Relaxed surfaces of ScRu4Sn3 (I4/mmm)

Miller indices refer to the conventional cell with roughly a = 4.5 Å, c = 12.8 Å. A slab's termination, or an adsorbate's site, needn't be the most stable one. Unless it was free, the lattice is the bulk crystal's, which may come from another functional.

A (001) slab (8 Ru, 2 Sc and 6 Sn atoms), relaxed in RPBE:
16
Lattice="4.5796 0 0 0 4.5796 0 0 0 27.7469" pbc="T T F"
Sn 0 0 7.631
Ru 2.29 0 9.075
Ru 0 2.29 9.075
Sn 2.29 2.29 10.504
Sc 0 0 10.7
Ru 2.29 0 12.334
Ru 0 2.29 12.334
Sn 0 0 13.864
Sn 2.29 2.29 13.883
Ru 2.29 0 15.412
Ru 0 2.29 15.412
Sc 2.29 2.29 17.047
Sn 0 0 17.243
Ru 2.29 0 18.672
Ru 0 2.29 18.672
Sn 2.29 2.29 20.116

A (001) slab with CO added as an adsorbate (1 C, 1 O, 16 Ru, 4 Sc and 12 Sn atoms), relaxed in RPBE with the first 22 atoms held:
34
Lattice="4.5796 4.5796 0 -4.5796 4.5796 0 0 0 27.7469" pbc="T T F"
Sn 0 0 6.381
Sn 0 4.58 6.381
Ru 0 2.29 7.825
Ru -2.29 4.58 7.825
Ru 2.29 4.58 7.825
Ru 0 6.869 7.825
Sn -2.29 2.29 9.254
Sn 2.29 2.29 9.254
Sc 0 0 9.45
Sc 0 4.58 9.45
Ru 0 2.29 11.084
Ru -2.29 4.58 11.084
Ru 2.29 4.58 11.084
Ru 0 6.869 11.084
Sn 0 0 12.614
Sn -2.29 2.29 12.633
Sn 2.29 2.29 12.633
Sn 0 4.58 12.614
Ru 0 2.29 14.162
Ru -2.29 4.58 14.162
Ru 2.29 4.58 14.162
Ru 0 6.869 14.162
Sc -2.286 6.856 15.786
Sc 2.286 6.856 15.786
Sn 0 4.671 15.96
Sn 0 9.156 15.974
Ru 0 2.362 17.298
Ru -2.262 4.541 17.426
Ru 2.262 4.541 17.426
Ru 0 7.015 17.717
Sn -2.07 2.18 18.89
Sn 2.07 2.18 18.89
C 0 7.829 19.396
O 0 8.338 20.46

A (001) slab with CO added as an adsorbate (1 C, 1 O, 16 Ru, 4 Sc and 12 Sn atoms), relaxed in RPBE with the first 22 atoms held:
34
Lattice="4.5796 4.5796 0 -4.5796 4.5796 0 0 0 27.7469" pbc="T T F"
Sn 0 0 6.381
Sn 0 4.58 6.381
Ru 0 2.29 7.825
Ru -2.29 4.58 7.825
Ru 2.29 4.58 7.825
Ru 0 6.869 7.825
Sn -2.29 2.29 9.254
Sn 2.29 2.29 9.254
Sc 0 0 9.45
Sc 0 4.58 9.45
Ru 0 2.29 11.084
Ru -2.29 4.58 11.084
Ru 2.29 4.58 11.084
Ru 0 6.869 11.084
Sn 0 0 12.614
Sn -2.29 2.29 12.633
Sn 2.29 2.29 12.633
Sn 0 4.58 12.614
Ru 0 2.29 14.162
Ru -2.29 4.58 14.162
Ru 2.29 4.58 14.162
Ru 0 6.869 14.162
Sc -2.277 2.302 15.784
Sc 2.287 2.287 15.813
Sn 4.546 4.546 15.927
Sn -0.042 4.538 15.955
Ru 2.224 4.62 17.364
Ru 0.041 6.803 17.364
Ru 0.083 2.176 17.6
Ru -2.403 4.662 17.6
C 0.719 0.719 18.908
Sn 2.257 6.837 18.881
Sn 2.583 2.583 18.966
O 0.4 0.4 20.024
